Relaxed structures: P-3m1 BaMg2Bi2(0001) on Pm-3m BaSnO3(100)

5 cells of BaMg2Bi2(0001) on 6 of BaSnO3(100), with [1-100] along [010]; the film is strained by +1.8% and −2.0% in the plane and +0.2% along its normal. The learned potential PET-MAD placed the film on the substrate, for up to three pairs of terminations. DFT then relaxed up to 6 Å on each side of the interface, with the rest of the substrate held and the rest of the film rigid, and the same atoms of each slab alone.

The interface (45 Ba, 30 Bi, 30 Mg, 90 O and 30 Sn atoms), relaxed in r2SCAN+rVV10:
225
Lattice="-8.2465 0 0 -4.1233 -12.3698 0 0 0 56" pbc="T T F"
O -10.311 -10.31 6.504
O -6.188 -10.31 6.504
O -6.188 -6.186 6.504
O -2.065 -6.186 6.504
O -6.188 -2.063 6.504
O -2.065 -2.063 6.504
Ba -8.245 -8.248 6.628
Ba -4.122 -8.248 6.628
Ba -8.245 -4.125 6.628
Ba -4.122 -4.125 6.628
Ba -8.245 -0.001 6.628
Ba -4.122 -0.001 6.628
Sn -10.309 -10.31 8.543
Sn -6.186 -10.31 8.543
Sn -6.186 -6.187 8.543
Sn -2.063 -6.187 8.543
Sn -6.186 -2.064 8.543
Sn -2.063 -2.064 8.543
O -8.246 -10.31 8.564
O -4.123 -10.31 8.564
O -10.308 -8.248 8.564
O -6.184 -8.248 8.564
O -8.246 -6.187 8.564
O -4.123 -6.187 8.564
O -6.184 -4.125 8.564
O -2.061 -4.125 8.564
O -8.246 -2.063 8.564
O -4.123 -2.063 8.564
O -6.184 -0.002 8.564
O -2.061 -0.002 8.564
O -10.309 -10.308 10.614
O -6.186 -10.308 10.614
Ba -8.249 -8.249 10.642
Ba -4.126 -8.249 10.642
O -6.186 -6.185 10.614
O -2.063 -6.185 10.614
Ba -8.249 -4.126 10.642
Ba -4.126 -4.126 10.642
O -6.186 -2.061 10.614
O -2.063 -2.061 10.614
Ba -4.126 -0.003 10.642
Ba -0.003 -0.003 10.642
Sn -10.308 -10.308 12.677
O -8.246 -10.308 12.677
Sn -6.185 -10.308 12.677
O -4.123 -10.308 12.677
O -10.308 -8.246 12.677
O -6.185 -8.246 12.677
O -8.246 -6.185 12.677
Sn -6.185 -6.185 12.677
O -4.123 -6.185 12.677
Sn -2.062 -6.185 12.677
O -6.185 -4.123 12.677
O -2.062 -4.123 12.677
O -8.246 -2.062 12.677
Sn -6.185 -2.062 12.677
O -4.123 -2.062 12.677
Sn -2.062 -2.062 12.677
O -6.185 0 12.677
O -2.062 0 12.677
O -10.308 -10.308 14.738
O -6.185 -10.308 14.738
Ba -8.246 -8.246 14.738
Ba -4.123 -8.246 14.738
O -6.185 -6.185 14.738
O -2.062 -6.185 14.738
Ba -8.246 -4.123 14.738
Ba -4.123 -4.123 14.738
O -6.185 -2.062 14.738
O -2.062 -2.062 14.738
Ba -4.123 0 14.738
Ba 0 0 14.738
Sn -10.308 -10.308 16.8
O -8.246 -10.308 16.8
Sn -6.185 -10.308 16.8
O -4.123 -10.308 16.8
O -10.308 -8.246 16.8
O -6.185 -8.246 16.8
O -8.246 -6.185 16.8
Sn -6.185 -6.185 16.8
O -4.123 -6.185 16.8
Sn -2.062 -6.185 16.8
O -6.185 -4.123 16.8
O -2.062 -4.123 16.8
O -8.246 -2.062 16.8
Sn -6.185 -2.062 16.8
O -4.123 -2.062 16.8
Sn -2.062 -2.062 16.8
O -6.185 0 16.8
O -2.062 0 16.8
O -10.308 -10.308 18.862
O -6.185 -10.308 18.862
Ba -8.246 -8.246 18.862
Ba -4.123 -8.246 18.862
O -6.185 -6.185 18.862
O -2.062 -6.185 18.862
Ba -8.246 -4.123 18.862
Ba -4.123 -4.123 18.862
O -6.185 -2.062 18.862
O -2.062 -2.062 18.862
Ba -4.123 0 18.862
Ba 0 0 18.862
Sn -10.306 -10.3 20.936
O -8.235 -10.286 20.919
Sn -6.19 -10.296 20.926
O -4.137 -10.343 20.917
O -10.337 -8.236 20.867
O -6.15 -8.236 20.939
Sn -10.306 -6.195 20.937
Sn -6.188 -6.176 20.929
O -4.125 -6.146 20.913
O -6.231 -4.127 20.867
O -2.008 -4.133 20.934
Sn -6.189 -2.064 20.917
O -4.109 -2.098 20.924
Sn -2.054 -2.071 20.925
O -8.255 -2.027 20.924
O -6.163 0 20.936
O -2.098 -0.002 20.917
O -8.247 -6.219 20.951
Ba -8.224 -12.353 22.919
Ba -4.207 -12.345 22.885
Ba -4.112 -8.232 22.906
Ba -4.107 -4.138 22.866
O -6.182 -2.206 22.948
O -6.18 -10.285 23.044
O -10.297 -10.144 22.97
Ba -8.244 -8.233 22.96
O -2.096 -6.227 23.047
O -6.179 -6.109 23.027
Ba -8.245 -4.174 22.969
O -2.017 -2.111 23.041
O -10.466 -12.349 24.4
O -8.267 -6.172 25.042
O -5.68 -3.971 25.01
Sn -6.166 -1.897 24.982
Sn -10.311 -10.428 25.101
Sn -6.143 -10.345 25.142
O -4.087 -9.84 25.093
O -9.798 -8.425 25.137
O -4.176 -6.633 25.106
Sn -6.198 -6.015 25.13
O -2.549 -4.181 25.098
Sn -1.97 -2.12 25.119
O -1.966 -0.052 25.069
O -8.233 -10.786 25.16
O -6.427 -8.18 25.228
Sn -2.099 -6.232 25.196
O -8.171 -2.509 25.173
O -4.101 -1.778 25.272
Mg -4.441 -8.256 26.333
Mg -8.179 -8.023 26.339
Mg -4.136 -3.802 26.328
Mg -3.694 -0.03 26.412
Mg -7.92 -2.865 27.141
Bi -6.419 -0.085 27.623
Bi -6.362 -9.905 28.033
Bi -10.533 -7.136 28.021
Bi -6.297 -5.105 27.998
Bi -2.262 -2.323 28.094
Ba -9.206 -9.887 29.922
Ba -4.98 -12.31 30.108
Ba -5.033 -2.456 30.071
Ba -5.004 -7.448 30.159
Ba -9.124 -4.91 30.16
Bi -7.792 -12.351 32.277
Bi -3.669 -9.877 32.277
Bi -7.792 -7.403 32.277
Bi -3.669 -4.929 32.277
Bi -7.792 -2.455 32.277
Mg -10.565 -12.351 33.213
Mg -6.441 -9.877 33.213
Mg -10.565 -7.403 33.213
Mg -6.441 -4.929 33.213
Mg -2.318 -2.455 33.213
Mg -7.761 -12.351 35.224
Mg -3.638 -9.877 35.224
Mg -7.761 -7.403 35.224
Mg -3.638 -4.929 35.224
Mg -7.761 -2.455 35.224
Bi -10.535 -12.35 36.161
Bi -6.412 -9.876 36.161
Bi -10.535 -7.402 36.161
Bi -6.412 -4.928 36.161
Bi -2.288 -2.454 36.161
Ba -5.04 -12.351 38.352
Ba -9.163 -9.877 38.352
Ba -5.04 -7.402 38.352
Ba -9.163 -4.929 38.352
Ba -5.04 -2.455 38.352
Bi -7.792 -12.351 40.542
Bi -3.669 -9.877 40.542
Bi -7.792 -7.403 40.542
Bi -3.669 -4.929 40.542
Bi -7.792 -2.455 40.542
Mg -10.565 -12.351 41.478
Mg -6.441 -9.877 41.478
Mg -10.565 -7.403 41.478
Mg -6.441 -4.929 41.478
Mg -2.318 -2.455 41.478
Mg -7.761 -12.351 43.489
Mg -3.638 -9.877 43.489
Mg -7.761 -7.403 43.489
Mg -3.638 -4.929 43.489
Mg -7.761 -2.455 43.489
Bi -10.535 -12.35 44.425
Bi -6.412 -9.876 44.425
Bi -10.535 -7.402 44.425
Bi -6.412 -4.928 44.425
Bi -2.288 -2.454 44.425
Ba -5.058 -12.35 46.634
Ba -9.181 -9.876 46.634
Ba -5.058 -7.402 46.634
Ba -9.181 -4.928 46.634
Ba -5.058 -2.454 46.634
Bi -7.816 -12.357 48.937
Bi -3.693 -9.883 48.937
Bi -7.816 -7.409 48.937
Bi -3.693 -4.935 48.937
Bi -7.816 -2.461 48.937
Mg -10.597 -12.353 49.495
Mg -6.474 -9.879 49.495
Mg -10.597 -7.405 49.495
Mg -6.474 -4.931 49.495
Mg -2.35 -2.458 49.495

The strained slab of P-3m1 BaMg2Bi2(0001) alone (15 Ba, 30 Bi and 30 Mg atoms), relaxed in r2SCAN+rVV10:
75
Lattice="-8.2465 0 0 -4.1233 -12.3698 0 0 0 35.84" pbc="T T F"
Mg -7.758 -12.318 6.777
Mg -3.635 -9.846 6.775
Mg -7.759 -7.372 6.774
Mg -3.636 -4.899 6.775
Mg -7.758 -2.424 6.777
Bi -10.536 -12.323 7.336
Bi -6.413 -9.848 7.334
Bi -10.536 -7.374 7.334
Bi -6.414 -4.901 7.338
Bi -2.289 -2.425 7.339
Ba -5.039 -12.325 9.646
Ba -9.164 -9.85 9.645
Ba -5.042 -7.374 9.643
Ba -9.166 -4.902 9.645
Ba -5.039 -2.427 9.647
Bi -7.816 -12.324 11.849
Bi -3.693 -9.85 11.849
Bi -7.816 -7.376 11.849
Bi -3.693 -4.902 11.849
Bi -7.816 -2.428 11.849
Mg -10.589 -12.324 12.784
Mg -6.466 -9.85 12.784
Mg -10.589 -7.376 12.784
Mg -6.466 -4.902 12.784
Mg -2.343 -2.428 12.784
Mg -7.786 -12.324 14.796
Mg -3.662 -9.85 14.796
Mg -7.786 -7.376 14.796
Mg -3.662 -4.902 14.796
Mg -7.786 -2.428 14.796
Bi -10.559 -12.324 15.732
Bi -6.436 -9.85 15.732
Bi -10.559 -7.376 15.732
Bi -6.436 -4.902 15.732
Bi -2.313 -2.428 15.732
Ba -5.064 -12.324 17.924
Ba -9.187 -9.85 17.924
Ba -5.064 -7.376 17.924
Ba -9.187 -4.902 17.924
Ba -5.064 -2.428 17.924
Bi -7.816 -12.324 20.113
Bi -3.693 -9.85 20.113
Bi -7.816 -7.376 20.113
Bi -3.693 -4.902 20.113
Bi -7.816 -2.428 20.113
Mg -10.589 -12.324 21.049
Mg -6.466 -9.85 21.049
Mg -10.589 -7.376 21.049
Mg -6.466 -4.902 21.049
Mg -2.343 -2.428 21.049
Mg -7.786 -12.324 23.061
Mg -3.662 -9.85 23.061
Mg -7.786 -7.376 23.061
Mg -3.662 -4.902 23.061
Mg -7.786 -2.428 23.061
Bi -10.559 -12.324 23.997
Bi -6.436 -9.85 23.997
Bi -10.559 -7.376 23.997
Bi -6.436 -4.902 23.997
Bi -2.313 -2.428 23.997
Ba -5.082 -12.323 26.205
Ba -9.205 -9.849 26.205
Ba -5.082 -7.375 26.205
Ba -9.205 -4.901 26.205
Ba -5.082 -2.427 26.205
Bi -7.84 -12.33 28.508
Bi -3.717 -9.856 28.508
Bi -7.84 -7.382 28.508
Bi -3.717 -4.908 28.508
Bi -7.84 -2.434 28.508
Mg -10.621 -12.327 29.066
Mg -6.498 -9.853 29.066
Mg -10.621 -7.379 29.066
Mg -6.498 -4.905 29.066
Mg -2.375 -2.431 29.066

The interface (45 Ba, 30 Bi, 30 Mg, 90 O and 30 Sn atoms), relaxed in r2SCAN+rVV10:
225
Lattice="-8.2465 0 0 -4.1233 -12.3698 0 0 0 57.6" pbc="T T F"
Sn -10.31 -10.309 7.111
O -8.248 -10.311 7.093
Sn -6.187 -10.309 7.111
O -4.124 -10.311 7.093
O -10.306 -8.248 7.093
O -6.182 -8.248 7.093
O -8.248 -6.188 7.093
Sn -6.187 -6.186 7.111
O -4.124 -6.188 7.093
Sn -2.063 -6.186 7.111
O -6.182 -4.125 7.093
O -2.059 -4.125 7.093
O -8.248 -2.064 7.093
Sn -6.187 -2.063 7.111
O -4.124 -2.064 7.093
Sn -2.063 -2.063 7.111
O -6.182 -0.002 7.093
O -2.059 -0.002 7.093
O -10.308 -10.309 9.137
O -6.185 -10.309 9.137
Ba -8.248 -8.25 9.084
Ba -4.125 -8.25 9.084
O -6.185 -6.186 9.137
O -2.062 -6.186 9.137
Ba -8.248 -4.127 9.084
Ba -4.125 -4.127 9.084
O -6.185 -2.063 9.137
O -2.062 -2.063 9.137
Ba -4.125 -0.003 9.084
Ba -0.002 -0.003 9.084
Sn -10.307 -10.31 11.199
O -8.246 -10.309 11.193
Sn -6.184 -10.31 11.199
O -4.122 -10.309 11.193
O -10.306 -8.248 11.194
O -6.183 -8.248 11.194
Sn -10.307 -6.187 11.199
O -8.246 -6.185 11.193
Sn -6.184 -6.187 11.199
O -4.122 -6.185 11.193
O -6.183 -4.125 11.194
O -2.059 -4.125 11.194
O -8.246 -2.062 11.193
Sn -6.184 -2.063 11.199
O -4.122 -2.062 11.193
Sn -2.061 -2.063 11.199
O -6.183 -0.002 11.194
O -2.059 -0.002 11.194
O -10.308 -10.308 13.254
O -6.185 -10.308 13.254
Ba -8.246 -8.246 13.254
Ba -4.123 -8.246 13.254
O -6.185 -6.185 13.254
O -2.062 -6.185 13.254
Ba -8.246 -4.123 13.254
Ba -4.123 -4.123 13.254
O -6.185 -2.062 13.254
O -2.062 -2.062 13.254
Ba -4.123 0 13.254
Ba 0 0 13.254
Sn -10.308 -10.308 15.315
O -8.246 -10.308 15.315
Sn -6.185 -10.308 15.315
O -4.123 -10.308 15.315
O -10.308 -8.246 15.315
O -6.185 -8.246 15.315
O -8.246 -6.185 15.315
Sn -6.185 -6.185 15.315
O -4.123 -6.185 15.315
Sn -2.062 -6.185 15.315
O -6.185 -4.123 15.315
O -2.062 -4.123 15.315
O -8.246 -2.062 15.315
Sn -6.185 -2.062 15.315
O -4.123 -2.062 15.315
Sn -2.062 -2.062 15.315
O -6.185 0 15.315
O -2.062 0 15.315
O -10.308 -10.308 17.377
O -6.185 -10.308 17.377
Ba -8.246 -8.246 17.377
Ba -4.123 -8.246 17.377
O -6.185 -6.185 17.377
O -2.062 -6.185 17.377
Ba -8.246 -4.123 17.377
Ba -4.123 -4.123 17.377
O -6.185 -2.062 17.377
O -2.062 -2.062 17.377
Ba -4.123 0 17.377
Ba 0 0 17.377
Sn -10.308 -10.308 19.439
O -8.246 -10.308 19.439
Sn -6.185 -10.308 19.439
O -4.123 -10.308 19.439
O -10.308 -8.246 19.439
O -6.185 -8.246 19.439
O -8.246 -6.185 19.439
Sn -6.185 -6.185 19.439
O -4.123 -6.185 19.439
Sn -2.062 -6.185 19.439
O -6.185 -4.123 19.439
O -2.062 -4.123 19.439
O -8.246 -2.062 19.439
Sn -6.185 -2.062 19.439
O -4.123 -2.062 19.439
Sn -2.062 -2.062 19.439
O -6.185 0 19.439
O -2.062 0 19.439
O -10.335 -10.307 21.509
O -6.149 -10.308 21.489
Ba -8.254 -8.243 21.453
Ba -4.111 -8.24 21.474
O -6.171 -6.166 21.5
O -2.078 -6.196 21.523
Ba -8.248 -4.123 21.458
Ba -4.124 -4.121 21.457
O -2.045 -2.078 21.501
O -6.206 -2.049 21.523
Ba -8.234 -0.005 21.475
Ba -4.13 -0.002 21.453
O -8.263 -10.307 23.449
Sn -6.164 -10.308 23.513
O -6.155 -8.233 23.501
O -8.251 -6.196 23.535
O -4.13 -2.049 23.525
O -2.031 -0.012 23.505
Sn -10.305 -10.307 23.584
O -4.087 -10.306 23.611
O -10.327 -8.241 23.637
Sn -10.307 -6.192 23.599
Sn -6.188 -6.201 23.558
O -4.123 -6.185 23.614
O -6.186 -4.134 23.558
O -2.058 -4.109 23.556
O -8.248 -2.058 23.627
Sn -6.186 -2.05 23.6
Sn -2.066 -2.043 23.559
O -6.208 -0.001 23.64
Ba -8.195 -12.281 25.417
Ba -8.189 -8.331 25.419
Ba -4.129 -4.163 25.393
Ba -8.247 -4.079 25.406
O -6.214 -10.307 25.496
Ba -4.174 -8.352 25.632
Ba -4.186 -12.258 25.653
O -10.2 -10.302 25.709
O -6.258 -6.24 25.654
O -10.261 -6.072 25.687
O -6.13 -2.166 25.688
O -2.153 -2.009 25.654
Mg -6.436 -6.27 27.605
Mg -2.361 -1.996 27.602
Mg -10.155 -5.891 27.669
Mg -6.022 -2.328 27.673
Mg -10.063 -10.291 27.756
Bi -4.425 -10.256 28.809
Bi -4.354 -4.916 28.837
Bi -8.482 -3.251 28.844
Bi -8.498 -7.869 28.856
Bi -4.375 -0.325 28.854
Ba -7.111 -10.275 31.01
Ba -3.104 -7.806 30.978
Ba -7.235 -0.365 30.965
Ba -7.154 -5.374 31.197
Ba -3.029 -2.798 31.207
Bi -9.949 -10.271 33.274
Bi -5.826 -7.797 33.274
Bi -9.949 -5.323 33.274
Bi -5.826 -2.849 33.274
Bi -1.702 -0.375 33.274
Mg -4.475 -10.271 34.21
Mg -8.598 -7.797 34.21
Mg -4.475 -5.323 34.21
Mg -8.598 -2.849 34.21
Mg -4.475 -0.375 34.21
Mg -9.918 -10.271 36.221
Mg -5.795 -7.797 36.221
Mg -9.918 -5.323 36.221
Mg -5.795 -2.849 36.221
Mg -1.672 -0.375 36.221
Bi -4.446 -10.271 37.158
Bi -8.569 -7.796 37.158
Bi -4.446 -5.323 37.158
Bi -8.569 -2.849 37.158
Bi -4.446 -0.375 37.158
Ba -7.197 -10.271 39.35
Ba -3.073 -7.797 39.35
Ba -7.197 -5.323 39.35
Ba -3.073 -2.849 39.35
Ba -7.197 -0.375 39.35
Bi -9.949 -10.271 41.539
Bi -5.826 -7.797 41.539
Bi -9.949 -5.323 41.539
Bi -5.826 -2.849 41.539
Bi -1.702 -0.375 41.539
Mg -4.475 -10.271 42.475
Mg -8.598 -7.797 42.475
Mg -4.475 -5.323 42.475
Mg -8.598 -2.849 42.475
Mg -4.475 -0.375 42.475
Mg -9.918 -10.271 44.486
Mg -5.795 -7.797 44.486
Mg -9.918 -5.323 44.486
Mg -5.795 -2.849 44.486
Mg -1.672 -0.375 44.486
Bi -4.446 -10.271 45.422
Bi -8.569 -7.796 45.422
Bi -4.446 -5.323 45.422
Bi -8.569 -2.849 45.422
Bi -4.446 -0.375 45.422
Ba -7.215 -10.27 47.631
Ba -3.091 -7.796 47.631
Ba -7.215 -5.322 47.631
Ba -3.091 -2.848 47.631
Ba -7.215 -0.374 47.631
Bi -9.973 -10.277 49.934
Bi -5.849 -7.803 49.934
Bi -9.973 -5.329 49.934
Bi -5.85 -2.855 49.934
Bi -1.726 -0.381 49.934
Mg -4.507 -10.274 50.492
Mg -8.631 -7.8 50.492
Mg -4.507 -5.326 50.492
Mg -8.631 -2.852 50.492
Mg -4.507 -0.378 50.492
